Relaxed surfaces of NbC2Cr2 (P-3m1)

Miller indices refer to the conventional cell with roughly a = 3.1 Å, c = 5.8 Å. A slab's termination, or an adsorbate's site, needn't be the most stable one. Unless it was free, the lattice is the bulk crystal's, which may come from another functional.

A (0001) slab (6 C, 6 Cr and 3 Nb atoms), relaxed in PBEsol:
15
Lattice="3.2236 0 0 -1.6118 2.7917 0 0 0 30.08" pbc="T T F"
Cr 0 1.861 7.451
C 1.612 0.931 8.053
Nb 0 0 9.396
C 0 1.861 10.878
Cr 1.612 0.931 11.464
Cr 0 1.861 13.012
C 1.612 0.931 13.591
Nb 0 0 15.04
C 0 1.861 16.489
Cr 1.612 0.931 17.068
Cr 0 1.861 18.616
C 1.612 0.931 19.202
Nb 0 0 20.684
C 0 1.861 22.027
Cr 1.612 0.931 22.629

A (01-12) slab (12 C, 12 Cr and 6 Nb atoms), relaxed in PBEsol:
30
Lattice="3.2236 0 0 0 7.9202 0 0 0 25.4015" pbc="T T F"
C 1.612 1.609 7.49
Cr 0 2.721 7.638
Nb 0 0.059 7.916
Cr 0 5.142 7.88
C 1.612 6.293 8.047
C 0 3.64 9.341
Cr 1.612 4.776 9.526
Nb 1.612 2.012 9.726
Cr 1.612 7.121 9.9
C 0 0.311 10.112
C 1.612 5.609 11.334
Cr 0 6.685 11.628
Nb 0 3.951 11.679
Cr 0 1.208 11.829
C 1.612 2.26 12.061
C 0 7.58 13.341
Cr 1.612 0.713 13.573
Nb 1.612 5.889 13.723
Cr 1.612 3.155 13.774
C 0 4.232 14.068
C 1.612 1.609 15.29
Cr 0 2.72 15.501
Nb 0 7.828 15.675
Cr 0 5.064 15.876
C 1.612 6.201 16.061
C 0 3.547 17.354
Nb 1.612 1.861 17.486
Cr 1.612 4.698 17.522
Cr 1.612 7.12 17.764
C 0 0.312 17.912

A (01-13) slab (14 C, 14 Cr and 7 Nb atoms), relaxed in PBEsol:
35
Lattice="3.2236 0 0 -1.6118 10.0846 0 0 0 25.4787" pbc="T T F"
C 1.612 1.487 7.56
Cr 0 2.597 7.565
Nb 0 0.061 8.243
Cr 1.612 7.314 8.704
C 0 8.485 8.674
Cr 1.612 5.008 8.908
C 0 3.87 9.023
Nb 1.612 2.367 9.668
Cr 0 9.712 10.323
C 0 0.734 10.355
C 1.612 6.219 10.454
Cr 0 7.366 10.455
Nb 0 4.663 11.136
Cr 0 1.953 11.855
C 1.612 3.088 11.884
C 0 8.501 12.069
Cr 1.612 9.589 12.097
Nb 1.612 6.956 12.739
Cr 1.612 4.322 13.381
C 0 5.41 13.409
C 0 0.739 13.594
Cr 1.612 1.873 13.624
Nb 0 9.248 14.343
Cr 0 6.545 15.024
C 1.612 7.692 15.024
C 1.612 3.092 15.124
Cr 0 4.199 15.156
Nb 0 1.459 15.81
C 0 10.041 16.455
Cr 1.612 8.904 16.571
C 0 5.426 16.804
Cr 1.612 6.598 16.775
Nb 1.612 3.766 17.236
Cr 1.612 1.229 17.913
C 0 2.34 17.918
